Relaxed structures from a DFT study of RhCp(CO)2 adsorbed on Rh(111) precovered with 12.7 H per nm²

They can include metastable forms and reference structures, such as a clean host or a free molecule. Learned potentials proposed many of the starting structures, and made any amorphous part.

A slab (C7H25O2Rh101), relaxed in rev-vdW-DF2 with the first 50 atoms held:
135
Lattice="13.4753 0 0 -6.7377 11.67 0 0 0 27.5" pbc="T T F"
Rh 0 1.556 6
Rh 2.695 1.556 6
Rh 5.39 1.556 6
Rh 8.085 1.556 6
Rh 10.78 1.556 6
Rh -1.347 3.89 6
Rh 1.348 3.89 6
Rh 4.043 3.89 6
Rh 6.738 3.89 6
Rh 9.433 3.89 6
Rh -2.695 6.224 6
Rh 0 6.224 6
Rh 2.695 6.224 6
Rh 5.39 6.224 6
Rh 8.085 6.224 6
Rh -4.043 8.558 6
Rh -1.347 8.558 6
Rh 1.348 8.558 6
Rh 4.043 8.558 6
Rh 6.738 8.558 6
Rh -5.39 10.892 6
Rh -2.695 10.892 6
Rh 0 10.892 6
Rh 2.695 10.892 6
Rh 5.39 10.892 6
Rh 1.348 0.778 8.2
Rh 4.043 0.778 8.2
Rh 6.738 0.778 8.2
Rh 9.433 0.778 8.2
Rh 12.128 0.778 8.2
Rh 0 3.112 8.2
Rh 2.695 3.112 8.2
Rh 5.39 3.112 8.2
Rh 8.085 3.112 8.2
Rh 10.78 3.112 8.2
Rh -1.347 5.446 8.2
Rh 1.348 5.446 8.2
Rh 4.043 5.446 8.2
Rh 6.738 5.446 8.2
Rh 9.433 5.446 8.2
Rh -2.695 7.78 8.2
Rh 0 7.78 8.2
Rh 2.695 7.78 8.2
Rh 5.39 7.78 8.2
Rh 8.085 7.78 8.2
Rh -4.043 10.114 8.2
Rh -1.347 10.114 8.2
Rh 1.348 10.114 8.2
Rh 4.043 10.114 8.2
Rh 6.738 10.114 8.2
Rh 8.088 -0.001 10.366
Rh 10.776 0.003 10.377
Rh 13.473 0.001 10.356
Rh 1.347 2.334 10.368
Rh 4.043 2.332 10.365
Rh 6.743 2.331 10.369
Rh 9.436 2.331 10.364
Rh 12.11 2.327 10.397
Rh -2.692 4.666 10.368
Rh 0.004 4.668 10.366
Rh 2.698 4.664 10.367
Rh 5.392 4.665 10.367
Rh 8.087 4.669 10.358
Rh -4.042 7.001 10.371
Rh -1.347 6.998 10.37
Rh 1.352 7 10.368
Rh 4.044 6.999 10.367
Rh 6.738 7 10.371
Rh -5.388 9.334 10.371
Rh -2.695 9.335 10.371
Rh -0.001 9.331 10.355
Rh 5.389 9.337 10.357
Rh 2.694 9.355 10.392
Rh -4.041 11.668 10.371
Rh -1.345 11.667 10.368
Rh 8.103 1.563 12.544
Rh 5.374 10.891 12.529
Rh -0.001 1.544 12.551
Rh 2.698 1.556 12.601
Rh 5.402 1.56 12.585
Rh -1.342 3.894 12.589
Rh 1.349 3.889 12.6
Rh 4.047 3.89 12.601
Rh 6.769 3.868 12.561
Rh 9.406 3.875 12.566
Rh -2.698 6.224 12.601
Rh 0.001 6.227 12.599
Rh 2.695 6.22 12.599
Rh 5.389 6.218 12.604
Rh 8.082 6.211 12.599
Rh -4.048 8.559 12.594
Rh -1.341 8.565 12.601
Rh 1.344 8.575 12.556
Rh 4.043 8.57 12.554
Rh 6.719 8.564 12.6
Rh -5.408 10.898 12.602
Rh -2.696 10.892 12.601
Rh 0.021 10.871 12.562
Rh 2.685 10.852 12.744
Rh 10.811 1.524 12.77
H 6.73 0.757 13.5
H 2.682 7.772 13.533
H 1.348 0.768 13.573
H 4.047 0.784 13.573
H -0.013 3.115 13.558
H 2.696 3.111 13.58
H 5.421 3.102 13.565
H 10.773 3.239 13.554
H 6.745 5.427 13.569
H 9.418 5.438 13.57
H -1.347 5.456 13.576
H 1.342 5.451 13.58
H 4.038 5.452 13.584
H -2.702 7.782 13.572
H -0.004 7.794 13.57
H 5.391 7.784 13.572
H 8.071 7.781 13.564
H -4.055 10.12 13.571
H -1.339 10.11 13.572
H 6.722 10.116 13.569
C 11.266 1.065 14.628
C 2.821 10.517 14.652
Rh 9.252 0.887 14.891
O 12.166 1.037 15.394
H 7.999 3.607 15.497
O 2.984 9.691 15.478
H 6.308 1.498 15.591
C 7.307 1.536 16.017
C 8.196 2.648 15.971
C 9.402 2.27 16.65
C 7.965 0.472 16.712
H 10.282 2.897 16.778
H 0.817 11.151 16.89
C 9.252 0.931 17.132
H 9.993 0.358 17.681

A slab (C7H25O2Rh101), relaxed in rev-vdW-DF2 with the first 50 atoms held:
135
Lattice="13.4753 0 0 -6.7377 11.67 0 0 0 27.5" pbc="T T F"
Rh 0 1.556 6
Rh 2.695 1.556 6
Rh 5.39 1.556 6
Rh 8.085 1.556 6
Rh 10.78 1.556 6
Rh -1.347 3.89 6
Rh 1.348 3.89 6
Rh 4.043 3.89 6
Rh 6.738 3.89 6
Rh 9.433 3.89 6
Rh -2.695 6.224 6
Rh 0 6.224 6
Rh 2.695 6.224 6
Rh 5.39 6.224 6
Rh 8.085 6.224 6
Rh -4.043 8.558 6
Rh -1.347 8.558 6
Rh 1.348 8.558 6
Rh 4.043 8.558 6
Rh 6.738 8.558 6
Rh -5.39 10.892 6
Rh -2.695 10.892 6
Rh 0 10.892 6
Rh 2.695 10.892 6
Rh 5.39 10.892 6
Rh 1.348 0.778 8.2
Rh 4.043 0.778 8.2
Rh 6.738 0.778 8.2
Rh 9.433 0.778 8.2
Rh 12.128 0.778 8.2
Rh 0 3.112 8.2
Rh 2.695 3.112 8.2
Rh 5.39 3.112 8.2
Rh 8.085 3.112 8.2
Rh 10.78 3.112 8.2
Rh -1.347 5.446 8.2
Rh 1.348 5.446 8.2
Rh 4.043 5.446 8.2
Rh 6.738 5.446 8.2
Rh 9.433 5.446 8.2
Rh -2.695 7.78 8.2
Rh 0 7.78 8.2
Rh 2.695 7.78 8.2
Rh 5.39 7.78 8.2
Rh 8.085 7.78 8.2
Rh -4.043 10.114 8.2
Rh -1.347 10.114 8.2
Rh 1.348 10.114 8.2
Rh 4.043 10.114 8.2
Rh 6.738 10.114 8.2
Rh -0.002 0.002 10.357
Rh 2.697 -0.001 10.373
Rh 8.09 -0.001 10.356
Rh 10.777 0.005 10.378
Rh 1.347 2.333 10.37
Rh 4.045 2.333 10.367
Rh 6.745 2.333 10.37
Rh 9.436 2.331 10.374
Rh 12.107 2.325 10.404
Rh -2.691 4.666 10.365
Rh 0.002 4.666 10.368
Rh 2.696 4.662 10.366
Rh 5.392 4.667 10.366
Rh 8.088 4.669 10.364
Rh -4.041 7.001 10.371
Rh -1.346 7 10.371
Rh 1.351 6.999 10.366
Rh 4.044 6.998 10.364
Rh 6.74 7.001 10.37
Rh -5.388 9.335 10.371
Rh -2.695 9.335 10.371
Rh -0.001 9.333 10.36
Rh 5.39 9.338 10.356
Rh 2.694 9.351 10.384
Rh -1.344 11.668 10.363
Rh 8.077 1.516 12.545
Rh 4.044 8.564 12.544
Rh 0.021 10.906 12.543
Rh 5.378 10.898 12.527
Rh -0.007 1.54 12.56
Rh 5.42 1.537 12.562
Rh 2.701 1.557 12.606
Rh -1.343 3.892 12.589
Rh 1.347 3.888 12.599
Rh 4.043 3.887 12.6
Rh 6.74 3.874 12.583
Rh 9.436 3.893 12.583
Rh -2.697 6.231 12.6
Rh 0.001 6.229 12.599
Rh 2.694 6.217 12.597
Rh 5.39 6.221 12.599
Rh 8.082 6.229 12.598
Rh -4.045 8.565 12.594
Rh -1.336 8.571 12.604
Rh 1.342 8.574 12.554
Rh 6.72 8.568 12.602
Rh -5.406 10.9 12.601
Rh -2.68 10.901 12.603
Rh 2.686 10.842 12.713
Rh 10.803 1.517 12.812
H 8.079 3.111 13.511
H 2.673 7.762 13.525
H 1.35 0.769 13.576
H 4.063 0.78 13.574
H -0.014 3.112 13.56
H 2.691 3.112 13.583
H 5.408 3.095 13.56
H 10.783 3.232 13.579
H 1.341 5.45 13.579
H 4.041 5.449 13.58
H 6.734 5.439 13.57
H -1.347 5.459 13.573
H 9.425 5.455 13.574
H -2.696 7.793 13.573
H -0.001 7.797 13.572
H 5.392 7.784 13.569
H 8.072 7.791 13.571
H -4.048 10.125 13.565
H -1.326 10.125 13.57
H 6.721 10.119 13.57
C 2.92 10.438 14.603
C 11.178 1.093 14.69
Rh 9.164 0.742 14.892
H 6.228 1.53 15.312
O 3.174 9.598 15.394
O 12.054 1.101 15.482
H 8.081 3.438 15.825
C 7.154 1.394 15.866
C 8.13 2.398 16.137
C 7.626 0.167 16.427
H 0.379 10.877 16.375
C 9.185 1.797 16.901
C 8.872 0.425 17.097
H 10.082 2.301 17.251
H 2.742 11.362 17.62

A slab (C7H25O2Rh101), relaxed in rev-vdW-DF2 with the first 50 atoms held:
135
Lattice="13.4753 0 0 -6.7377 11.67 0 0 0 27.5" pbc="T T F"
Rh 0 1.556 6
Rh 2.695 1.556 6
Rh 5.39 1.556 6
Rh 8.085 1.556 6
Rh 10.78 1.556 6
Rh -1.347 3.89 6
Rh 1.348 3.89 6
Rh 4.043 3.89 6
Rh 6.738 3.89 6
Rh 9.433 3.89 6
Rh -2.695 6.224 6
Rh 0 6.224 6
Rh 2.695 6.224 6
Rh 5.39 6.224 6
Rh 8.085 6.224 6
Rh -4.043 8.558 6
Rh -1.347 8.558 6
Rh 1.348 8.558 6
Rh 4.043 8.558 6
Rh 6.738 8.558 6
Rh -5.39 10.892 6
Rh -2.695 10.892 6
Rh 0 10.892 6
Rh 2.695 10.892 6
Rh 5.39 10.892 6
Rh 1.348 0.778 8.2
Rh 4.043 0.778 8.2
Rh 6.738 0.778 8.2
Rh 9.433 0.778 8.2
Rh 12.128 0.778 8.2
Rh 0 3.112 8.2
Rh 2.695 3.112 8.2
Rh 5.39 3.112 8.2
Rh 8.085 3.112 8.2
Rh 10.78 3.112 8.2
Rh -1.347 5.446 8.2
Rh 1.348 5.446 8.2
Rh 4.043 5.446 8.2
Rh 6.738 5.446 8.2
Rh 9.433 5.446 8.2
Rh -2.695 7.78 8.2
Rh 0 7.78 8.2
Rh 2.695 7.78 8.2
Rh 5.39 7.78 8.2
Rh 8.085 7.78 8.2
Rh -4.043 10.114 8.2
Rh -1.347 10.114 8.2
Rh 1.348 10.114 8.2
Rh 4.043 10.114 8.2
Rh 6.738 10.114 8.2
Rh 0.003 -0.001 10.373
Rh 2.69 0.001 10.378
Rh 5.388 0 10.357
Rh 8.088 0 10.372
Rh 10.781 -0.001 10.367
Rh -1.34 2.328 10.382
Rh 1.349 2.332 10.366
Rh 4.024 2.324 10.39
Rh 6.741 2.332 10.363
Rh 9.437 2.332 10.366
Rh -2.691 4.667 10.365
Rh 0.003 4.666 10.37
Rh 2.695 4.671 10.355
Rh 5.391 4.664 10.357
Rh 8.092 4.667 10.356
Rh -4.039 7.004 10.366
Rh -1.345 7.001 10.373
Rh 1.348 7.003 10.372
Rh 4.043 7.004 10.367
Rh 6.74 7.003 10.357
Rh -2.696 9.337 10.356
Rh 0.003 9.335 10.372
Rh 2.696 9.337 10.371
Rh 5.392 9.336 10.365
Rh -5.393 9.357 10.399
Rh 5.386 1.556 12.549
Rh -2.702 10.905 12.528
Rh 0.037 1.549 12.58
Rh 8.081 1.562 12.604
Rh 10.779 1.557 12.588
Rh -1.347 3.894 12.589
Rh 1.379 3.884 12.56
Rh 4.041 3.895 12.552
Rh 6.74 3.927 12.566
Rh 9.42 3.898 12.595
Rh -2.698 6.224 12.606
Rh 0 6.224 12.605
Rh 2.697 6.215 12.603
Rh 5.415 6.204 12.565
Rh 8.057 6.208 12.566
Rh 6.738 8.532 12.587
Rh -4.033 8.558 12.552
Rh -1.362 8.569 12.601
Rh 1.344 8.559 12.595
Rh 4.038 8.552 12.602
Rh -0.018 10.905 12.602
Rh 2.69 10.893 12.602
Rh 5.39 10.885 12.584
Rh 2.736 1.586 12.737
Rh -5.339 10.874 12.783
H 12.114 0.779 13.521
H 0.02 3.147 13.513
H 5.403 3.156 13.518
H 8.061 7.766 13.549
H 6.73 0.776 13.574
H 9.429 0.788 13.579
H 8.066 3.135 13.57
H 10.787 3.109 13.567
H -1.357 5.444 13.583
H 1.366 5.439 13.573
H 4.051 5.438 13.56
H 9.407 5.448 13.569
H -2.685 7.783 13.576
H -0.012 7.788 13.572
H 2.69 7.778 13.576
H 5.394 7.754 13.564
H 6.642 10.043 13.565
H -1.358 10.126 13.569
H 1.332 10.122 13.571
H 4.036 10.109 13.574
C 3.172 1.611 14.632
C -4.681 10.692 14.629
Rh 1.265 0.875 14.931
O 4 1.878 15.43
O -4.208 9.906 15.376
H -0.991 2.883 15.564
H 11.891 0.26 15.855
C -0.365 2.136 16.043
C 12.797 0.755 16.198
C 0.932 2.356 16.602
H 1.464 3.304 16.621
C 0.413 0.129 16.887
H 7.219 10.744 17.144
C 1.403 1.116 17.155
H 2.356 0.957 17.651

A slab (C7H25O2Rh101), relaxed in rev-vdW-DF2 with the first 50 atoms held:
135
Lattice="13.4753 0 0 -6.7377 11.67 0 0 0 27.5" pbc="T T F"
Rh 0 1.556 6
Rh 2.695 1.556 6
Rh 5.39 1.556 6
Rh 8.085 1.556 6
Rh 10.78 1.556 6
Rh -1.347 3.89 6
Rh 1.348 3.89 6
Rh 4.043 3.89 6
Rh 6.738 3.89 6
Rh 9.433 3.89 6
Rh -2.695 6.224 6
Rh 0 6.224 6
Rh 2.695 6.224 6
Rh 5.39 6.224 6
Rh 8.085 6.224 6
Rh -4.043 8.558 6
Rh -1.347 8.558 6
Rh 1.348 8.558 6
Rh 4.043 8.558 6
Rh 6.738 8.558 6
Rh -5.39 10.892 6
Rh -2.695 10.892 6
Rh 0 10.892 6
Rh 2.695 10.892 6
Rh 5.39 10.892 6
Rh 1.348 0.778 8.2
Rh 4.043 0.778 8.2
Rh 6.738 0.778 8.2
Rh 9.433 0.778 8.2
Rh 12.128 0.778 8.2
Rh 0 3.112 8.2
Rh 2.695 3.112 8.2
Rh 5.39 3.112 8.2
Rh 8.085 3.112 8.2
Rh 10.78 3.112 8.2
Rh -1.347 5.446 8.2
Rh 1.348 5.446 8.2
Rh 4.043 5.446 8.2
Rh 6.738 5.446 8.2
Rh 9.433 5.446 8.2
Rh -2.695 7.78 8.2
Rh 0 7.78 8.2
Rh 2.695 7.78 8.2
Rh 5.39 7.78 8.2
Rh 8.085 7.78 8.2
Rh -4.043 10.114 8.2
Rh -1.347 10.114 8.2
Rh 1.348 10.114 8.2
Rh 4.043 10.114 8.2
Rh 6.738 10.114 8.2
Rh 2.692 0.001 10.361
Rh 5.391 0.002 10.362
Rh 8.085 0.001 10.365
Rh 10.781 0.001 10.365
Rh 13.472 0.003 10.371
Rh -1.347 2.334 10.371
Rh 1.343 2.335 10.373
Rh 4.041 2.335 10.362
Rh 6.738 2.336 10.369
Rh 9.432 2.336 10.366
Rh -0.002 4.665 10.37
Rh 2.691 4.668 10.365
Rh 5.391 4.667 10.363
Rh 8.085 4.666 10.371
Rh 10.78 4.664 10.371
Rh -4.043 7.002 10.365
Rh -1.35 7.001 10.364
Rh 1.347 7.002 10.362
Rh 4.041 7.005 10.365
Rh 6.736 7.002 10.361
Rh -5.391 9.337 10.364
Rh -2.696 9.337 10.366
Rh 0 9.337 10.363
Rh 2.696 9.337 10.368
Rh 5.388 9.338 10.371
Rh 2.719 1.545 12.57
Rh 5.355 1.548 12.577
Rh 8.098 1.546 12.57
Rh 10.746 1.544 12.575
Rh -0.005 1.563 12.605
Rh -1.351 3.894 12.602
Rh 1.351 3.9 12.606
Rh 4.036 3.911 12.564
Rh 6.718 3.897 12.607
Rh 9.419 3.883 12.602
Rh -2.704 6.243 12.591
Rh 2.704 6.221 12.562
Rh 5.368 6.221 12.565
Rh -0.002 6.261 12.57
Rh 8.073 6.259 12.572
Rh -4.074 8.548 12.596
Rh 1.314 8.546 12.577
Rh 6.755 8.543 12.567
Rh -1.331 8.551 12.57
Rh 4.031 8.552 12.609
Rh -5.388 10.889 12.591
Rh -2.7 10.925 12.564
Rh -0.009 10.896 12.599
Rh 2.684 10.921 12.572
Rh 5.37 10.897 12.6
H -4.059 10.14 13.547
H 1.357 0.774 13.561
H 6.728 0.775 13.557
H 12.107 0.775 13.57
H -0.004 3.121 13.582
H 2.706 3.124 13.559
H 5.361 3.127 13.565
H 8.082 3.103 13.569
H 10.759 3.113 13.57
H -1.348 5.469 13.553
H 1.355 5.464 13.561
H 6.712 5.46 13.561
H 9.415 5.468 13.557
H -2.697 7.769 13.561
H 2.681 7.766 13.565
H 5.376 7.766 13.558
H -1.348 10.133 13.555
H 1.329 10.117 13.56
H 4.026 10.13 13.571
H 6.741 10.11 13.553
H -0.516 7.71 15.168
H -2.305 5.796 15.835
O 7.428 8.078 15.94
C -1.06 7.634 16.108
C 8.556 8.282 16.086
C -3.398 10.449 16.25
O -3.563 11.589 16.176
C -2.002 6.635 16.458
Rh -3.125 8.619 16.468
C -1.005 8.563 17.197
H -0.382 9.454 17.232
C -2.46 6.895 17.805
C -1.819 8.065 18.274
H -3.171 6.287 18.357
H -1.951 8.528 19.247
